Relaxed structures from a DFT study of the reaction Sc (adatom) + Ga (top layer) → Sc (top layer) + Ga (adatom) (an adatom's exchange into the top layer) on clean GaN(10-10)

They can include metastable forms and reference structures, such as a clean host or a free molecule. Learned potentials proposed many of the starting structures, and made any amorphous part.

A slab (Ga48H16N48Sc, net moment 1 μB), relaxed in r2SCAN+rVV10 with the first 48 atoms held:
113
Lattice="12.7076 0 0 0 10.3482 0 0 0 22.5" pbc="T T F"
H 0 4.658 6
H 3.177 4.658 6
H 6.354 4.658 6
H 9.531 4.658 6
H 0 9.832 6
H 3.177 9.832 6
H 6.354 9.832 6
H 9.531 9.832 6
H 0 2.281 6.529
H 3.177 2.281 6.529
H 6.354 2.281 6.529
H 9.531 2.281 6.529
H 0 7.455 6.529
H 3.177 7.455 6.529
H 6.354 7.455 6.529
H 9.531 7.455 6.529
Ga 0 0 7.483
Ga 3.177 0 7.483
Ga 6.354 0 7.483
Ga 9.531 0 7.483
N 0 1.949 7.483
N 3.177 1.949 7.483
N 6.354 1.949 7.483
N 9.531 1.949 7.483
Ga 0 5.174 7.483
Ga 3.177 5.174 7.483
Ga 6.354 5.174 7.483
Ga 9.531 5.174 7.483
N 0 7.123 7.483
N 3.177 7.123 7.483
N 6.354 7.123 7.483
N 9.531 7.123 7.483
Ga 1.589 2.587 8.4
Ga 4.765 2.587 8.4
Ga 7.942 2.587 8.4
Ga 11.119 2.587 8.4
N 1.589 4.536 8.4
N 4.765 4.536 8.4
N 7.942 4.536 8.4
N 11.119 4.536 8.4
Ga 1.589 7.761 8.4
Ga 4.765 7.761 8.4
Ga 7.942 7.761 8.4
Ga 11.119 7.761 8.4
N 1.589 9.71 8.4
N 4.765 9.71 8.4
N 7.942 9.71 8.4
N 11.119 9.71 8.4
N 1.597 1.928 10.22
N 4.766 1.922 10.218
N 7.934 1.928 10.22
N 11.119 1.923 10.217
Ga 1.589 5.138 10.243
Ga 4.765 5.142 10.231
Ga 7.942 5.139 10.243
Ga 11.119 5.134 10.249
N 1.598 7.1 10.224
N 4.765 7.096 10.215
N 7.932 7.1 10.224
N 11.119 7.098 10.222
Ga 1.59 10.309 10.244
Ga 4.765 10.308 10.239
Ga 7.941 10.309 10.244
Ga 11.119 10.304 10.245
Ga 0.002 2.584 11.096
Ga 3.195 2.576 11.131
Ga 6.336 2.576 11.131
Ga 9.529 2.584 11.096
Ga 0.006 7.759 11.104
Ga 3.199 7.758 11.138
Ga 6.332 7.758 11.138
Ga 9.525 7.759 11.105
N 0.004 4.521 11.17
N 3.189 4.517 11.16
N 6.342 4.517 11.16
N 9.527 4.521 11.169
N 0.001 9.696 11.161
N 3.181 9.695 11.154
N 6.35 9.695 11.154
N 9.529 9.696 11.161
N 3.159 1.908 12.989
N 6.372 1.908 12.989
N 9.542 1.902 12.988
N 12.696 1.902 12.988
Ga 3.175 5.138 13.025
Ga 6.356 5.138 13.025
N 3.202 7.092 12.999
N 6.329 7.092 12.999
N 9.533 7.078 12.998
N 12.705 7.078 12.997
Ga 0 5.138 13.093
Ga 9.53 5.138 13.093
Ga 0.002 10.3 13.085
Ga 3.175 10.279 13.056
Ga 6.356 10.279 13.056
Ga 9.528 10.3 13.085
Ga 1.571 2.726 13.601
Ga 7.96 2.726 13.6
Ga 11.119 2.727 13.629
Ga 1.602 7.886 13.624
Ga 7.929 7.886 13.624
Ga 11.119 7.902 13.634
N 1.609 4.519 13.895
N 7.923 4.518 13.894
N 11.119 4.516 13.901
N 1.59 9.68 13.886
N 7.941 9.68 13.887
N 11.119 9.692 13.892
N 4.765 9.756 13.933
N 4.766 4.465 13.952
Ga 4.765 7.854 13.999
Sc 4.765 2.42 14.131
Ga 4.765 5.595 15.608
